Relaxed structures from a DFT study of the gas-phase insertion InCl3 + SiH2 → In(SiH2Cl)Cl2

They can include metastable forms and fragments. Learned potentials proposed many of the starting structures.

A free molecule (3 Cl, 2 H, 1 In and 1 Si atoms, singlet), relaxed in ωB97X-D3(BJ):
7
pbc="F F F"
In -0.775 -1 -0.339
Cl -1.355 -1.619 -2.495
Cl -1.75 -2.398 1.219
Si 0.735 0.957 0.176
H 2.068 0.747 -0.434
H 0.135 2.21 -0.337
Cl 0.942 1.103 2.211
